Relaxed point defects in TiSi2N4 (R-3)

Each is one defect in a periodic cell, named by the atoms that it adds and removes. Nearby atoms may have rearranged, and its site needn't be the most stable one. Unless it was free, the lattice is the bulk crystal's, which may come from another functional.

One N vacancy (N47Si24Ti12, charge +3), loosely relaxed in r2SCAN:
83
Lattice="6.7514 3.8979 -6.0984 -6.7514 3.8979 -6.0984 0 7.7959 6.0984" pbc="T T T"
N -1.921 6.343 -9.92
N -0.204 10.034 -9.904
Si -1.537 5.551 -8.399
Si -1.169 10.181 -8.43
N 0.175 5.378 -8.252
Si 2.693 7.591 -8.323
N -2.245 8.841 -8.274
N 2.018 9.158 -8.224
N -2.063 6.383 -6.995
N -0.218 10.208 -6.994
N 2.144 6.739 -6.901
Si -2.704 7.974 -6.861
Si 1.116 5.327 -6.823
Si 1.5 10.022 -6.85
N -4.531 5.201 -5.512
N 4.433 5.199 -5.498
N 0.079 13.097 -5.488
N -2.338 11.76 -5.418
Si -1.634 13.343 -5.352
Si -3.935 3.573 -5.317
N -2.224 3.765 -5.274
N 0.233 5.373 -5.326
Ti -1.674 5.578 -5.306
Si 5.959 5.874 -5.333
Ti 2.736 7.475 -5.32
N -2.218 8.672 -5.345
N 1.978 9.238 -5.342
Ti -1.138 10.271 -5.329
N -4.488 2.981 -3.763
N 2.123 3.84 -3.79
Ti 3.971 4.159 -3.809
Si 1.084 5.23 -3.826
Ti -4.933 6.083 -3.808
N -4.526 7.918 -3.838
Si -2.798 8.073 -3.822
Si 1.635 10.064 -3.822
N 2.303 11.663 -3.818
Ti 1.087 13.133 -3.818
N 2.172 6.618 -3.725
N -0.079 10.306 -3.687
N -2.306 6.397 -3.612
N 4.508 7.643 -2.525
N -2.304 9.046 -2.488
N 2.23 9.17 -2.461
N 0.046 5.225 -2.428
Si 2.771 7.529 -2.34
Ti 5.13 9.467 -2.278
Si -1.134 10.327 -2.314
Ti -3.982 11.338 -2.3
N -2.138 11.736 -2.32
N 4.458 12.712 -2.267
Ti -1.118 2.528 -2.247
Si -1.661 5.569 -2.221
N -2.364 3.985 -1.998
Si 1.73 2.211 -0.807
N 2.333 3.829 -0.768
Ti 1.14 5.286 -0.817
N -1.897 6.518 -0.773
N 2.225 6.874 -0.816
N -4.655 7.731 -0.773
Ti -2.865 8.289 -0.795
Si -5.629 9.16 -0.757
Ti 1.599 9.995 -0.797
N -0.324 10.149 -0.773
Si 3.921 11.989 -0.784
N 2.217 11.803 -0.73
N -0.01 2.38 -0.635
N -4.384 10.381 -0.587
N 4.598 10.392 -0.625
Si -1.259 6.273 0.743
Si 2.712 7.606 0.715
Si -1.145 10.227 0.77
N 0.142 5.379 0.873
N -2.17 8.832 0.906
N 2.008 9.177 0.862
N 2.201 6.736 2.109
N -1.995 6.526 2.209
N -0.185 10.215 2.198
Si 1.174 5.369 2.289
Si -2.775 8.082 2.333
Si 1.531 10.005 2.293
N 0.301 5.446 3.804
N 1.985 9.208 3.779

One N vacancy (N47Si24Ti12, charge -3), loosely relaxed in r2SCAN:
83
Lattice="6.7514 3.8979 -6.0984 -6.7514 3.8979 -6.0984 0 7.7959 6.0984" pbc="T T T"
N 2.214 6.856 -9.914
N -0.322 10.135 -9.89
Si -1.504 5.508 -8.378
Si 2.7 7.655 -8.412
Si -1.16 10.194 -8.363
N -2.195 8.814 -8.254
N 0.209 5.358 -8.247
N -2.041 6.385 -6.995
N 2.155 6.903 -6.968
N -0.114 10.178 -6.987
Si 1.686 10.062 -6.892
Si 1.232 5.461 -6.846
Si -2.719 7.973 -6.849
N 4.584 5.016 -5.477
N -4.586 5.248 -5.525
N 0.098 13.021 -5.506
N 0.33 5.436 -5.357
Ti -1.596 5.504 -5.353
Ti 2.675 8.021 -5.377
N -2.208 8.738 -5.358
Si -4.003 3.622 -5.344
N -2.284 3.705 -5.341
Si 5.59 6.405 -5.305
N 4.608 7.768 -5.251
Ti -1.046 10.282 -5.324
N -2.327 11.736 -5.341
Si -1.608 13.308 -5.327
Si 1.207 5.355 -3.854
Ti -5.156 6.166 -3.899
N -4.511 7.962 -3.874
N 2.169 3.885 -3.833
Ti 4.057 4.158 -3.829
N -2.186 6.438 -3.809
Si -2.776 8.081 -3.826
Si 1.61 9.959 -3.777
N 4.742 10.262 -3.781
N 2.338 11.586 -3.797
Ti 1.129 13.045 -3.827
N -1.886 14.091 -3.796
N 2.235 6.721 -3.705
N -0.115 10.331 -3.609
N 0.116 5.262 -2.497
N -2.239 8.88 -2.406
N 1.885 1.499 -2.307
Ti -1.128 2.551 -2.274
N -2.335 4.012 -2.305
N -4.738 5.334 -2.315
Si -1.606 5.638 -2.329
Si 2.77 7.514 -2.281
N 2.185 9.159 -2.295
Si -1.205 10.241 -2.253
Ti -4.06 11.431 -2.274
N -2.172 11.708 -2.272
N 4.505 7.631 -2.23
Ti 5.157 9.424 -2.2
Si 1.608 2.281 -0.775
N 2.322 3.855 -0.762
Ti 1.041 5.31 -0.78
N -4.604 7.807 -0.839
Si -5.586 9.175 -0.794
Ti 1.595 10.09 -0.75
N 2.283 11.888 -0.763
Si 4.002 11.968 -0.759
N 2.203 6.855 -0.748
Ti -2.666 7.595 -0.735
N -0.331 10.159 -0.748
N -0.098 2.568 -0.594
N 4.586 10.342 -0.577
N -4.582 10.568 -0.625
N -3.36 5.864 -0.006
Si 2.714 7.619 0.744
Si -1.23 10.135 0.742
Si -1.702 5.514 0.805
N 0.1 5.417 0.882
N -2.151 8.691 0.867
N 2.038 9.208 0.892
N -0.21 10.236 2.144
N 2.188 6.777 2.15
Si 1.152 5.398 2.258
Si -2.697 7.94 2.313
Si 1.503 10.084 2.275
N 0.325 5.449 3.792
N -2.212 8.739 3.814

One N vacancy (N47Si24Ti12, charge +1), loosely relaxed in r2SCAN:
83
Lattice="6.7514 3.8979 -6.0984 -6.7514 3.8979 -6.0984 0 7.7959 6.0984" pbc="T T T"
N -1.888 6.364 -9.905
N 2.214 6.886 -9.905
Si -1.53 5.545 -8.394
Si 2.694 7.598 -8.386
Si -1.187 10.249 -8.381
N 0.183 5.353 -8.259
N -2.222 8.87 -8.258
N 2.014 9.17 -8.261
N -2.041 6.403 -6.997
N 2.184 6.753 -6.96
N -0.182 10.232 -6.978
Si -2.709 7.986 -6.859
Si 1.158 5.353 -6.847
Si 1.538 10.028 -6.85
N -4.592 5.26 -5.501
N 4.385 5.307 -5.529
N 0.099 13.035 -5.488
N -2.339 11.766 -5.365
Si -3.985 3.634 -5.338
N -2.261 3.788 -5.321
N 0.294 5.403 -5.336
Ti -1.624 5.581 -5.32
Si 5.638 6.511 -5.339
Ti 2.84 7.455 -5.344
N -2.21 8.682 -5.332
N 1.984 9.214 -5.343
Ti -1.127 10.287 -5.32
Si -1.61 13.343 -5.325
N 2.187 3.872 -3.817
Ti 4.05 4.224 -3.845
Si 1.155 5.271 -3.832
Ti -5.136 6.1 -3.831
N 6.419 6.292 -3.811
N -4.491 7.882 -3.803
Si -2.765 8.036 -3.806
Si 1.627 10.045 -3.826
N 2.341 11.624 -3.829
Ti 1.114 13.087 -3.828
N 2.255 6.64 -3.703
N -0.09 10.326 -3.677
N -2.183 6.401 -3.635
N 0.106 5.248 -2.455
N -2.237 8.959 -2.439
N 2.158 9.165 -2.434
N 1.874 1.48 -2.292
Ti -1.094 2.456 -2.286
Si -1.608 5.486 -2.282
Si 2.768 7.554 -2.296
N 4.5 7.715 -2.348
N -6.419 9.314 -2.277
Si -1.163 10.322 -2.301
Ti -4.061 11.414 -2.281
N -2.177 11.737 -2.317
N -2.34 3.907 -2.196
Ti 5.168 9.518 -2.233
Si 1.627 2.29 -0.767
N 2.334 3.868 -0.766
Ti 1.103 5.313 -0.78
N 2.211 6.895 -0.777
N -4.568 7.732 -0.753
Ti -2.685 8.031 -0.783
Si -5.575 9.148 -0.752
Ti 1.588 10.019 -0.781
N -0.331 10.179 -0.772
N 2.243 11.814 -0.765
Si 3.956 12.014 -0.772
N -1.891 6.248 -0.738
N -0.091 2.582 -0.613
N 4.622 10.42 -0.561
N -4.498 10.505 -0.61
Si 2.706 7.617 0.747
Si -1.194 10.233 0.749
Si -1.522 5.464 0.778
N 0.177 5.259 0.909
N -2.186 8.82 0.879
N 2.024 9.198 0.883
N 2.193 6.735 2.137
N -0.183 10.262 2.143
N -2.022 6.354 2.166
Si 1.195 5.335 2.3
Si -2.707 7.954 2.269
Si 1.528 10.066 2.282
N -2.204 8.676 3.784

One N vacancy (N47Si24Ti12, charge -1), loosely relaxed in r2SCAN:
83
Lattice="6.7514 3.8979 -6.0984 -6.7514 3.8979 -6.0984 0 7.7959 6.0984" pbc="T T T"
Si -1.512 5.538 -8.381
Si 2.731 7.622 -8.367
Si -1.193 10.237 -8.388
N 0.204 5.388 -8.23
N -2.208 8.855 -8.242
N 2.021 9.185 -8.246
N -2.05 6.404 -6.997
N 2.322 6.737 -6.962
N -0.184 10.259 -6.993
Si -2.734 7.985 -6.864
Si 1.236 5.402 -6.84
Si 1.537 10.039 -6.825
N 4.532 4.972 -5.481
N -4.597 5.264 -5.503
N 0.107 13.05 -5.495
Si -3.969 3.657 -5.339
N -2.244 3.822 -5.321
N 0.338 5.446 -5.341
Ti -1.578 5.611 -5.326
Si 5.545 6.411 -5.337
Ti 3.137 7.519 -5.346
N -2.232 8.683 -5.342
N 1.912 9.261 -5.335
Ti -1.103 10.252 -5.325
N -2.334 11.718 -5.347
Si -1.607 13.296 -5.338
N -4.516 3.022 -3.803
N 2.16 3.857 -3.82
Ti 4.041 4.158 -3.818
Si 1.213 5.316 -3.835
Ti -5.173 6.083 -3.823
N 6.415 6.246 -3.807
N -4.529 7.882 -3.833
Si -2.806 8.052 -3.818
Si 1.611 10.055 -3.843
N 2.31 11.661 -3.796
Ti 1.113 13.134 -3.816
N -1.881 14.095 -3.81
N -2.169 6.44 -3.663
N 2.362 6.617 -3.709
N -0.107 10.346 -3.653
N 0.129 5.312 -2.467
N -2.292 9 -2.467
N 4.506 7.712 -2.353
N 2.134 9.156 -2.446
Ti -1.119 2.462 -2.254
Si -1.588 5.554 -2.295
Si 2.774 7.545 -2.315
N -6.408 9.335 -2.287
Ti 5.172 9.505 -2.282
Si -1.182 10.323 -2.297
Ti -4.061 11.398 -2.295
N -2.179 11.742 -2.285
N 4.526 12.578 -2.271
N -2.306 3.972 -2.212
Si 1.605 2.277 -0.768
N 2.307 3.863 -0.775
Ti 1.07 5.328 -0.763
N -1.867 6.364 -0.785
N 2.207 6.902 -0.78
N -4.572 7.752 -0.772
Ti -2.695 8.089 -0.774
Si -5.574 9.16 -0.762
Ti 1.57 9.998 -0.788
N -0.362 10.148 -0.761
N 2.234 11.784 -0.758
Si 3.961 11.907 -0.759
N -0.111 2.524 -0.609
N 4.577 10.293 -0.611
N -4.492 10.518 -0.606
Si 2.705 7.606 0.741
Si -1.687 5.459 0.753
Si -1.206 10.243 0.772
N 0.086 5.266 0.892
N -2.235 8.874 0.916
N 2.021 9.187 0.886
N 2.17 6.724 2.117
N -2.027 6.428 2.178
N -0.198 10.244 2.165
Si 1.145 5.333 2.262
Si -2.733 7.992 2.3
Si 1.512 10.059 2.282
N 1.882 9.262 3.802

One N vacancy (N47Si24Ti12, charge +2, atomic moments summing to 0.5 μB), loosely relaxed in r2SCAN:
83
Lattice="6.7514 3.8979 -6.0984 -6.7514 3.8979 -6.0984 0 7.7959 6.0984" pbc="T T T"
N -1.905 6.351 -9.911
N -0.259 10.091 -9.896
Si -1.533 5.551 -8.392
Si 2.703 7.597 -8.351
Si -1.18 10.217 -8.397
N 0.18 5.374 -8.252
N -2.235 8.86 -8.263
N 2.031 9.171 -8.23
N -2.052 6.402 -6.996
N -0.197 10.224 -6.984
N 2.19 6.747 -6.928
Si -2.709 7.987 -6.857
Si 1.148 5.354 -6.835
Si 1.521 10.036 -6.843
N -4.551 5.243 -5.505
N 4.415 5.218 -5.513
N 0.085 13.063 -5.487
N -2.345 11.758 -5.385
Si -3.957 3.613 -5.33
N -2.24 3.795 -5.303
N 0.274 5.399 -5.331
Ti -1.635 5.591 -5.316
Si 5.846 6.087 -5.337
Ti 2.814 7.499 -5.329
N -2.217 8.684 -5.337
N 1.972 9.242 -5.336
Ti -1.13 10.283 -5.321
Si -1.625 13.336 -5.336
N -4.515 3 -3.785
N 2.152 3.856 -3.806
Ti 4.004 4.182 -3.816
Si 1.132 5.264 -3.83
Ti -5.018 6.087 -3.812
N -4.505 7.897 -3.816
Si -2.778 8.06 -3.812
Si 1.625 10.064 -3.818
N 2.314 11.653 -3.819
Ti 1.097 13.123 -3.821
N 2.233 6.63 -3.716
N -0.09 10.323 -3.676
N -2.23 6.411 -3.629
N -2.277 9.01 -2.461
N 0.087 5.237 -2.441
N 4.51 7.685 -2.432
N 2.191 9.17 -2.446
Ti -1.11 2.485 -2.277
Si -1.625 5.531 -2.267
Si 2.772 7.543 -2.321
Ti 5.149 9.498 -2.253
Si -1.155 10.332 -2.304
Ti -4.027 11.374 -2.297
N -2.163 11.743 -2.315
N 4.499 12.641 -2.294
N -2.339 3.949 -2.119
Si 1.697 2.25 -0.793
N 2.331 3.855 -0.772
Ti 1.117 5.305 -0.794
N -1.887 6.384 -0.764
N 2.214 6.887 -0.799
N -4.608 7.742 -0.757
Ti -2.763 8.153 -0.786
Si -5.602 9.162 -0.752
Ti 1.584 10.007 -0.79
N -0.336 10.165 -0.771
Si 3.93 11.987 -0.787
N 2.225 11.808 -0.748
N -0.039 2.448 -0.634
N 4.608 10.398 -0.593
N -4.462 10.472 -0.603
Si 2.7 7.609 0.73
Si -1.462 5.764 0.76
Si -1.179 10.24 0.758
N 0.137 5.244 0.894
N -2.221 8.868 0.892
N 2.016 9.188 0.87
N 2.172 6.729 2.113
N -2.004 6.462 2.188
N -0.187 10.236 2.165
Si 1.172 5.337 2.292
Si -2.75 8.033 2.291
Si 1.527 10.036 2.282
N 0.315 5.426 3.814
N 1.937 9.244 3.786

One N vacancy (N47Si24Ti12, charge -2, atomic moments summing to 0.7 μB), loosely relaxed in r2SCAN:
83
Lattice="6.7514 3.8979 -6.0984 -6.7514 3.8979 -6.0984 0 7.7959 6.0984" pbc="T T T"
N -0.306 10.121 -9.882
Si -1.511 5.507 -8.373
Si 2.72 7.66 -8.403
N 0.206 5.366 -8.251
Si -1.137 10.187 -8.35
N -2.179 8.815 -8.243
N -2.043 6.381 -6.985
N 2.166 6.894 -6.957
N -0.082 10.173 -6.963
Si 1.712 10.099 -6.893
Si 1.222 5.451 -6.849
Si -2.716 7.972 -6.844
N 4.591 4.994 -5.479
N -4.568 5.266 -5.52
N 0.093 13.034 -5.507
N 0.323 5.438 -5.358
Ti 2.698 7.942 -5.363
Si -3.996 3.636 -5.343
N -2.274 3.713 -5.336
Ti -1.605 5.517 -5.336
Si 5.608 6.372 -5.3
N -2.211 8.726 -5.345
Ti -1.059 10.275 -5.317
N -2.33 11.728 -5.336
Si -1.617 13.303 -5.326
N 4.61 7.73 -5.234
Si 1.215 5.346 -3.865
Ti -5.143 6.16 -3.887
N -4.53 7.967 -3.878
N -4.528 2.974 -3.809
N 2.179 3.886 -3.841
Ti 4.069 4.153 -3.821
N -2.196 6.439 -3.762
Si -2.792 8.08 -3.818
Si 1.575 9.981 -3.794
N 4.733 10.262 -3.801
N 2.32 11.593 -3.821
Ti 1.121 13.073 -3.832
N -1.893 14.085 -3.793
N 2.25 6.719 -3.724
N -0.137 10.325 -3.604
N 0.136 5.269 -2.504
N -2.257 8.883 -2.388
N 2.193 9.158 -2.352
N 1.892 1.506 -2.31
Ti -1.121 2.527 -2.269
N -2.315 4.01 -2.281
N -4.728 5.335 -2.285
Si -1.575 5.626 -2.316
Si 2.785 7.515 -2.291
Ti -4.072 11.435 -2.283
N -2.182 11.707 -2.264
N 4.523 7.626 -2.225
Ti 5.147 9.427 -2.207
Si -1.215 10.25 -2.242
N -4.605 7.842 -0.85
Si 1.616 2.287 -0.777
N 2.324 3.865 -0.768
Ti 1.051 5.318 -0.79
N 2.204 6.869 -0.763
Si -5.602 9.207 -0.797
Ti 1.605 10.074 -0.772
N 2.274 11.878 -0.769
Si 3.995 11.955 -0.761
Ti -2.688 7.666 -0.748
N -0.323 10.155 -0.749
N -0.093 2.555 -0.594
N 4.567 10.325 -0.581
N -4.589 10.589 -0.623
N -3.355 5.862 0.001
Si 2.71 7.62 0.738
Si -1.219 10.143 0.744
Si -1.728 5.475 0.818
N 0.066 5.424 0.858
N -2.159 8.696 0.855
N 2.039 9.212 0.88
N 2.172 6.777 2.136
N -0.206 10.229 2.148
Si 1.128 5.405 2.244
Si -2.714 7.937 2.305
Si 1.51 10.085 2.269
N 0.311 5.461 3.785
N -2.222 8.727 3.808

One Ti vacancy (N48Si24Ti11, charge -4), loosely relaxed in r2SCAN:
83
Lattice="6.7514 3.8979 -6.0984 -6.7514 3.8979 -6.0984 0 7.7959 6.0984" pbc="T T T"
N -1.945 6.379 -9.899
Si -1.189 10.287 -8.45
Si -1.56 5.58 -8.407
Si 2.706 7.586 -8.31
N 0.134 5.33 -8.241
N -2.119 8.866 -8.213
N 2.043 9.195 -8.207
N 2.311 6.553 -7.123
N -0.184 10.46 -7.131
N -2.034 6.422 -6.981
Si 1.228 5.365 -6.866
Si 1.459 10.103 -6.866
Si -2.673 8.014 -6.849
N 4.532 5.008 -5.499
N -4.555 5.307 -5.518
N 0.144 13.121 -5.461
Si 5.535 6.447 -5.374
N 4.669 7.833 -5.369
Si -3.968 3.688 -5.331
N -2.239 3.816 -5.314
N 0.322 5.42 -5.337
Ti -1.57 5.613 -5.318
N -2.146 8.691 -5.322
N 1.271 9.47 -5.331
Ti -0.857 10.202 -5.323
N -2.202 11.709 -5.3
Si -1.595 13.333 -5.291
N -4.444 10.609 -3.968
N 2.076 3.764 -3.885
N 6.439 6.226 -3.858
N -4.564 3.098 -3.825
Ti 3.868 4.389 -3.799
Si 1.176 5.239 -3.816
Ti -5.161 6.061 -3.81
N -4.498 7.877 -3.843
Si -2.77 8.064 -3.814
Si 1.506 10.091 -3.8
N 2.32 11.644 -3.775
Ti 1.136 13.162 -3.761
N -2.157 6.448 -3.644
N -0.144 10.469 -3.49
N 2.471 6.225 -3.438
N 0.074 5.26 -2.461
N 2.085 9.073 -2.518
Si 2.82 7.495 -2.396
N 4.525 7.757 -2.368
N -2.29 9.001 -2.436
N -2.328 3.937 -2.336
Si -1.625 5.504 -2.285
N -6.356 9.398 -2.31
Ti 5.194 9.517 -2.288
Ti -4.075 11.402 -2.273
N 4.539 12.506 -2.272
Ti -1.16 2.442 -2.239
Si -1.233 10.367 -2.221
N -2.234 11.776 -2.212
Ti 1.189 5.419 -0.863
Si 1.62 2.306 -0.782
N 2.357 3.887 -0.8
N -1.881 6.334 -0.77
N 2.323 6.966 -0.769
N -4.546 7.783 -0.776
Ti -2.681 8.069 -0.765
Ti 1.559 9.89 -0.803
N 2.192 11.676 -0.756
Si -5.561 9.189 -0.746
N -0.387 10.105 -0.709
Si 3.925 11.909 -0.74
N -0.089 2.476 -0.638
N 4.586 10.288 -0.604
N -4.482 10.539 -0.584
Si -1.503 5.456 0.735
N 0.264 5.451 0.824
Si 2.849 7.6 0.756
Si -1.23 10.222 0.806
N -2.268 8.861 0.931
N 2.038 9.122 0.893
N -2.006 6.393 2.125
Si 1.236 5.37 2.24
N -0.222 10.152 2.188
Si -2.732 7.94 2.303
Si 1.495 9.985 2.268
N 1.889 9.254 3.804

One Ti vacancy (N48Si24Ti11, charge -3, atomic moments summing to 0.7 μB), loosely relaxed in r2SCAN:
83
Lattice="6.7514 3.8979 -6.0984 -6.7514 3.8979 -6.0984 0 7.7959 6.0984" pbc="T T T"
N -1.947 6.383 -9.899
Si -1.55 5.583 -8.409
Si -1.201 10.286 -8.449
Si 2.691 7.583 -8.291
N 0.146 5.339 -8.232
N -2.125 8.865 -8.211
N 2.035 9.2 -8.223
N 2.314 6.592 -7.065
N -0.193 10.461 -7.138
N -2.034 6.417 -6.98
Si 1.238 5.384 -6.853
Si 1.451 10.103 -6.872
Si -2.669 8.008 -6.843
N 4.534 5.003 -5.513
N -4.58 5.3 -5.513
N 0.137 13.118 -5.463
Si 5.57 6.372 -5.379
Si -3.973 3.682 -5.322
N -2.244 3.816 -5.298
N 0.32 5.409 -5.333
Ti -1.565 5.612 -5.316
N 4.66 7.835 -5.312
N -2.142 8.685 -5.319
N 1.279 9.471 -5.338
Ti -0.872 10.203 -5.327
N -2.207 11.712 -5.313
Si -1.597 13.333 -5.289
N 2.082 3.759 -3.875
N 6.423 6.267 -3.865
N -4.548 3.081 -3.809
Ti 3.871 4.377 -3.793
Si 1.184 5.241 -3.821
Ti -5.152 6.076 -3.814
N -4.493 7.88 -3.838
Si -2.761 8.055 -3.813
Si 1.505 10.091 -3.807
N 2.317 11.645 -3.781
Ti 1.125 13.157 -3.763
N -2.157 6.434 -3.635
N 2.477 6.234 -3.462
N -0.146 10.474 -3.506
N 0.085 5.256 -2.46
N 2.084 9.079 -2.518
Si 2.805 7.495 -2.408
N 4.52 7.762 -2.415
N -2.285 8.996 -2.436
Ti -1.151 2.427 -2.257
N -2.327 3.928 -2.26
Si -1.613 5.497 -2.286
N -6.364 9.395 -2.307
Ti 5.194 9.525 -2.284
Ti -4.071 11.401 -2.27
N 4.543 12.501 -2.28
Si -1.229 10.368 -2.23
N -2.229 11.779 -2.217
Ti 1.2 5.408 -0.867
Si 1.622 2.304 -0.785
N 2.359 3.881 -0.799
N -1.892 6.311 -0.766
N 2.327 6.951 -0.778
N -4.55 7.785 -0.781
Ti -2.694 8.075 -0.772
Ti 1.557 9.903 -0.808
N 2.196 11.69 -0.756
Si 3.922 11.903 -0.751
Si -5.567 9.193 -0.743
N -0.384 10.117 -0.717
N -0.098 2.499 -0.638
N 4.579 10.286 -0.608
N -4.48 10.536 -0.582
Si -1.464 5.535 0.732
Si 2.846 7.596 0.749
N 0.262 5.426 0.834
Si -1.229 10.226 0.794
N -2.264 8.856 0.921
N 2.038 9.122 0.885
N -2.009 6.394 2.116
N 2.302 6.714 2.128
N -0.222 10.159 2.178
Si 1.239 5.372 2.25
Si -2.742 7.945 2.295
Si 1.496 9.978 2.265
N 1.877 9.249 3.806

One Si vacancy (N48Si23Ti12, charge -4), loosely relaxed in r2SCAN:
83
Lattice="6.7514 3.8979 -6.0984 -6.7514 3.8979 -6.0984 0 7.7959 6.0984" pbc="T T T"
N -0.281 10.173 -9.916
N 2.246 6.689 -9.742
Si -1.494 5.521 -8.396
Si 2.723 7.52 -8.373
Si -1.167 10.226 -8.425
N -2.211 8.858 -8.305
N 1.996 9.064 -8.252
N 0.19 5.35 -8.205
N -2.108 6.409 -7.092
N -0.222 10.153 -6.99
N 2.265 6.702 -6.905
Si -2.722 7.982 -6.908
Si 1.495 9.911 -6.876
Si 1.138 5.389 -6.79
N 0.101 13.076 -5.582
N 4.501 5.101 -5.483
N -4.457 5.526 -5.478
N -2.05 3.824 -5.436
N -2.205 8.652 -5.364
Si -1.579 13.312 -5.365
Ti -1.908 5.525 -5.345
N 0.278 5.55 -5.302
Si 5.613 6.455 -5.314
Ti 2.726 7.474 -5.273
N 4.603 7.865 -5.3
N 1.87 9.195 -5.327
Ti -1.116 10.248 -5.322
N -2.32 11.735 -5.34
Ti -5.02 6.114 -3.862
N 2.132 3.885 -3.801
Ti 4.022 4.151 -3.842
Si 1.094 5.307 -3.817
N -4.491 7.99 -3.806
Si -2.777 8.046 -3.812
Si 1.646 10.066 -3.834
N 2.345 11.621 -3.838
Ti 1.139 13.155 -3.825
N -1.855 14.108 -3.836
N -0.059 10.321 -3.685
N -2.326 6.398 -3.585
N 2.258 6.594 -3.584
N -2.13 8.935 -2.495
N 2.224 9.174 -2.461
N 0.045 5.322 -2.432
Ti -1.104 2.477 -2.264
Si 2.791 7.547 -2.26
N 4.512 7.678 -2.272
Ti 5.095 9.497 -2.286
Si -1.101 10.3 -2.303
N -2.102 11.704 -2.345
N 4.537 12.579 -2.275
N 1.864 1.514 -2.235
N -2.315 3.924 -2.235
Si -1.687 5.551 -2.239
Ti -3.978 11.418 -2.139
N -4.26 10.076 -0.943
N 2.308 3.98 -0.839
Ti 1.085 5.409 -0.795
N -4.69 7.604 -0.79
Ti -2.913 8.296 -0.803
Si -5.615 9.063 -0.849
Ti 1.655 10.003 -0.762
N -0.253 10.096 -0.782
Si 3.949 11.971 -0.753
Si 1.627 2.368 -0.734
N -1.964 6.384 -0.742
N 2.204 6.989 -0.718
N 2.226 11.812 -0.724
N -0.105 2.578 -0.595
N 4.53 10.336 -0.594
Si -1.541 5.592 0.732
Si -1.157 10.23 0.743
Si 2.718 7.651 0.825
N 0.185 5.415 0.879
N -2.184 8.85 0.886
N 2.072 9.236 0.942
N -2.027 6.43 2.153
N 2.188 6.815 2.216
N -0.179 10.2 2.168
Si 1.189 5.413 2.292
Si -2.73 8.014 2.275
Si 1.521 10.066 2.343
N 0.229 5.38 3.758

One Si vacancy (N48Si23Ti12, charge -3, atomic moments summing to 0.7 μB), loosely relaxed in r2SCAN:
83
Lattice="6.7514 3.8979 -6.0984 -6.7514 3.8979 -6.0984 0 7.7959 6.0984" pbc="T T T"
N -0.256 10.156 -9.913
N 2.23 6.767 -9.757
Si -1.49 5.531 -8.397
Si 2.71 7.533 -8.353
Si -1.164 10.228 -8.423
N -2.22 8.871 -8.316
N 0.194 5.363 -8.225
N 2.013 9.104 -8.238
N -2.099 6.44 -7.098
N -0.227 10.154 -6.983
N 2.218 6.717 -6.888
Si -2.729 8.012 -6.919
Si 1.492 9.943 -6.858
Si 1.111 5.375 -6.792
N 0.094 13.114 -5.579
N 4.503 5.106 -5.482
N -4.283 5.537 -5.497
N -1.901 3.814 -5.371
Ti -2.212 5.574 -5.363
N -2.238 8.662 -5.36
Si -1.59 13.316 -5.364
N 0.204 5.466 -5.316
Si 5.631 6.446 -5.314
Ti 2.735 7.489 -5.273
N 4.622 7.856 -5.312
N 1.889 9.218 -5.326
Ti -1.12 10.239 -5.311
N -2.313 11.728 -5.343
N 2.123 3.874 -3.802
Ti 4.012 4.152 -3.849
Si 1.063 5.28 -3.833
Ti -5.017 6.092 -3.839
N -4.519 7.958 -3.782
Si -2.796 8.064 -3.804
Si 1.652 10.086 -3.834
N 2.34 11.651 -3.831
Ti 1.143 13.197 -3.838
N -1.876 14.108 -3.834
N -0.058 10.312 -3.68
N -2.335 6.412 -3.583
N 2.215 6.593 -3.616
N -2.158 8.959 -2.492
N 2.248 9.181 -2.476
N 0.033 5.291 -2.434
Si 2.782 7.539 -2.287
N 4.506 7.671 -2.302
Ti 5.072 9.496 -2.294
Si -1.086 10.3 -2.293
N -2.085 11.707 -2.298
N 4.536 12.59 -2.268
N 1.925 1.492 -2.234
Ti -1.096 2.476 -2.242
N -2.324 3.92 -2.222
Si -1.691 5.548 -2.238
Ti -3.961 11.385 -2.184
N -4.262 10.108 -0.922
N 2.304 3.975 -0.841
Ti 1.078 5.407 -0.802
N -4.702 7.637 -0.778
Ti -2.928 8.311 -0.801
Si -5.626 9.097 -0.846
Ti 1.707 9.992 -0.766
N -0.222 10.061 -0.782
Si 1.677 2.349 -0.748
N -1.972 6.396 -0.749
N 2.205 6.98 -0.742
N 2.221 11.817 -0.727
Si 3.945 11.976 -0.749
N -0.056 2.521 -0.576
N 4.499 10.329 -0.597
Si -1.547 5.595 0.722
Si 2.726 7.628 0.803
Si -1.07 10.143 0.755
N 0.178 5.411 0.869
N -2.198 8.871 0.895
N 2.088 9.217 0.941
N -2.031 6.439 2.144
N 2.202 6.773 2.186
N -0.149 10.136 2.202
Si 1.167 5.4 2.287
Si -2.732 8.02 2.284
Si 1.557 10.04 2.35
N 0.218 5.399 3.759
